Relaxed structures from a DFT study of CH2NH adsorbed on W(110)

They can include metastable forms and reference structures, such as a clean host or a free molecule. Learned potentials proposed many of the starting structures, and made any amorphous part.

A slab (CH3NW64), relaxed in rev-vdW-DF2 with the first 32 atoms held:
69
Lattice="10.9878 0 0 -3.6626 10.3594 0 0 0 22.5" pbc="T T F"
W 0 0 6
W 2.747 0 6
W 5.494 0 6
W 8.241 0 6
W -0.916 2.59 6
W 1.831 2.59 6
W 4.578 2.59 6
W 7.325 2.59 6
W -1.831 5.18 6
W 0.916 5.18 6
W 3.663 5.18 6
W 6.41 5.18 6
W -2.747 7.769 6
W 0 7.769 6
W 2.747 7.769 6
W 5.494 7.769 6
W 0.916 1.295 8.243
W 3.663 1.295 8.243
W 6.41 1.295 8.243
W 9.156 1.295 8.243
W 0 3.885 8.243
W 2.747 3.885 8.243
W 5.494 3.885 8.243
W 8.241 3.885 8.243
W -0.916 6.475 8.243
W 1.831 6.475 8.243
W 4.578 6.475 8.243
W 7.325 6.475 8.243
W -1.831 9.064 8.243
W 0.916 9.064 8.243
W 3.663 9.064 8.243
W 6.41 9.064 8.243
W -0.002 0.003 10.486
W 2.743 0.002 10.493
W 8.234 0.003 10.485
W 1.825 2.595 10.48
W 4.573 2.582 10.491
W 7.316 2.6 10.501
W 10.065 2.599 10.489
W -1.818 5.182 10.48
W 0.92 5.181 10.488
W 3.676 5.171 10.499
W 6.418 5.178 10.503
W 0.001 7.771 10.494
W 2.749 7.765 10.489
W 5.486 7.773 10.479
W 8.238 7.773 10.494
W 1.831 10.346 10.476
W 3.617 1.286 12.632
W 7.327 6.53 12.621
W 0.905 1.298 12.657
W 6.423 1.292 12.673
W 9.158 1.295 12.652
W -0.015 3.884 12.658
W 2.74 3.88 12.655
W 8.265 3.859 12.727
W -0.915 6.47 12.655
W 1.832 6.474 12.656
W 4.58 6.5 12.661
W -1.827 9.064 12.662
W 0.919 9.062 12.65
W 3.667 9.073 12.657
W 6.404 9.079 12.656
W 5.475 3.891 12.758
N 6.931 3.845 14.407
C 6.128 2.678 14.558
H 6.749 1.721 14.698
H 6.84 4.553 15.141
H 5.367 2.712 15.348

A slab (CH3NW64), relaxed in rev-vdW-DF2 with the first 32 atoms held:
69
Lattice="10.9878 0 0 -3.6626 10.3594 0 0 0 22.5" pbc="T T F"
W 0 0 6
W 2.747 0 6
W 5.494 0 6
W 8.241 0 6
W -0.916 2.59 6
W 1.831 2.59 6
W 4.578 2.59 6
W 7.325 2.59 6
W -1.831 5.18 6
W 0.916 5.18 6
W 3.663 5.18 6
W 6.41 5.18 6
W -2.747 7.769 6
W 0 7.769 6
W 2.747 7.769 6
W 5.494 7.769 6
W 0.916 1.295 8.243
W 3.663 1.295 8.243
W 6.41 1.295 8.243
W 9.156 1.295 8.243
W 0 3.885 8.243
W 2.747 3.885 8.243
W 5.494 3.885 8.243
W 8.241 3.885 8.243
W -0.916 6.475 8.243
W 1.831 6.475 8.243
W 4.578 6.475 8.243
W 7.325 6.475 8.243
W -1.831 9.064 8.243
W 0.916 9.064 8.243
W 3.663 9.064 8.243
W 6.41 9.064 8.243
W 5.491 0.004 10.503
W 8.241 0 10.491
W -0.903 2.578 10.494
W 1.838 2.582 10.495
W 4.598 2.609 10.462
W 7.335 2.589 10.491
W 0.917 5.179 10.482
W 3.661 5.188 10.485
W 6.409 5.179 10.492
W 9.158 5.171 10.489
W -0.008 7.775 10.503
W 2.733 7.783 10.495
W 5.485 7.771 10.489
W 8.219 7.756 10.465
W -3.66 10.352 10.496
W -0.912 10.355 10.502
W 2.745 3.918 12.643
W 5.507 3.893 12.648
W -0.925 6.425 12.635
W 7.32 6.476 12.648
W 0.953 1.28 12.712
W 6.421 1.299 12.655
W 9.183 1.287 12.659
W 3.7 1.377 12.658
W 0.03 3.856 12.659
W 8.244 3.879 12.659
W 1.796 6.489 12.661
W 4.57 6.482 12.654
W -1.866 9.015 12.686
W 3.639 9.074 12.661
W 6.41 9.063 12.656
W 0.907 9.051 12.752
N -0.596 9.455 14.322
C 2.581 0.475 14.408
H 3.446 1.182 14.717
H 1.818 0.649 15.187
H -0.577 8.927 15.2

A slab (CH3NW64), relaxed in rev-vdW-DF2 with the first 32 atoms held:
69
Lattice="10.9878 0 0 -3.6626 10.3594 0 0 0 22.5" pbc="T T F"
W 0 0 6
W 2.747 0 6
W 5.494 0 6
W 8.241 0 6
W -0.916 2.59 6
W 1.831 2.59 6
W 4.578 2.59 6
W 7.325 2.59 6
W -1.831 5.18 6
W 0.916 5.18 6
W 3.663 5.18 6
W 6.41 5.18 6
W -2.747 7.769 6
W 0 7.769 6
W 2.747 7.769 6
W 5.494 7.769 6
W 0.916 1.295 8.243
W 3.663 1.295 8.243
W 6.41 1.295 8.243
W 9.156 1.295 8.243
W 0 3.885 8.243
W 2.747 3.885 8.243
W 5.494 3.885 8.243
W 8.241 3.885 8.243
W -0.916 6.475 8.243
W 1.831 6.475 8.243
W 4.578 6.475 8.243
W 7.325 6.475 8.243
W -1.831 9.064 8.243
W 0.916 9.064 8.243
W 3.663 9.064 8.243
W 6.41 9.064 8.243
W 2.752 -0.001 10.503
W 5.505 0.025 10.461
W 8.249 0.001 10.485
W -0.911 2.582 10.489
W 1.831 2.59 10.491
W 4.574 2.599 10.49
W 7.325 2.589 10.492
W 0.908 5.18 10.496
W 3.647 5.188 10.494
W 6.401 5.178 10.489
W 9.151 5.154 10.464
W -2.739 7.764 10.503
W -0.006 7.771 10.502
W 2.737 7.773 10.495
W 5.493 7.77 10.482
W -3.645 10.351 10.495
W 6.413 1.31 12.648
W 8.244 3.88 12.648
W 7.282 6.449 12.635
W 3.695 9.074 12.643
W 0.933 1.276 12.661
W 3.662 1.307 12.655
W 9.167 1.29 12.654
W -0.001 3.884 12.656
W 2.731 3.907 12.659
W 5.488 3.886 12.659
W -0.95 6.425 12.686
W 1.805 6.505 12.713
W 4.541 6.493 12.659
W 6.435 9.036 12.661
W 0.981 9.128 12.658
W -1.841 9.052 12.752
N -0.956 7.769 14.321
C 0.507 7.773 14.408
H 0.884 8.823 14.719
H 0.924 7.111 15.186
H -1.46 7.614 15.2

A slab (CH3NW64), relaxed in rev-vdW-DF2 with the first 32 atoms held:
69
Lattice="10.9878 0 0 -3.6626 10.3594 0 0 0 22.5" pbc="T T F"
W 0 0 6
W 2.747 0 6
W 5.494 0 6
W 8.241 0 6
W -0.916 2.59 6
W 1.831 2.59 6
W 4.578 2.59 6
W 7.325 2.59 6
W -1.831 5.18 6
W 0.916 5.18 6
W 3.663 5.18 6
W 6.41 5.18 6
W -2.747 7.769 6
W 0 7.769 6
W 2.747 7.769 6
W 5.494 7.769 6
W 0.916 1.295 8.243
W 3.663 1.295 8.243
W 6.41 1.295 8.243
W 9.156 1.295 8.243
W 0 3.885 8.243
W 2.747 3.885 8.243
W 5.494 3.885 8.243
W 8.241 3.885 8.243
W -0.916 6.475 8.243
W 1.831 6.475 8.243
W 4.578 6.475 8.243
W 7.325 6.475 8.243
W -1.831 9.064 8.243
W 0.916 9.064 8.243
W 3.663 9.064 8.243
W 6.41 9.064 8.243
W 5.487 0.009 10.495
W 8.228 0.012 10.494
W 10.978 0.001 10.49
W -0.916 2.59 10.491
W 1.834 2.586 10.503
W 4.574 2.595 10.502
W 7.322 2.597 10.496
W -1.823 5.178 10.489
W 0.93 5.166 10.495
W 3.671 5.174 10.503
W 6.431 5.193 10.464
W -2.747 7.77 10.492
W 0.002 7.761 10.485
W 2.746 7.771 10.482
W 5.492 7.778 10.489
W -0.936 10.341 10.462
W 4.587 6.524 12.635
W 7.33 6.473 12.648
W 0.917 9.031 12.643
W -1.845 9.056 12.648
W 3.624 1.212 12.658
W 0.903 1.291 12.655
W 6.372 1.31 12.714
W 9.13 1.303 12.659
W 0.023 3.875 12.661
W 5.529 3.934 12.685
W 8.241 3.886 12.656
W -0.907 6.467 12.654
W 1.867 6.46 12.661
W 3.633 9.094 12.659
W 6.406 9.07 12.659
W 2.756 3.898 12.752
N 4.262 3.492 14.321
C 4.744 2.112 14.41
H 3.877 1.406 14.718
H 5.505 1.939 15.191
H 4.243 4.02 15.2
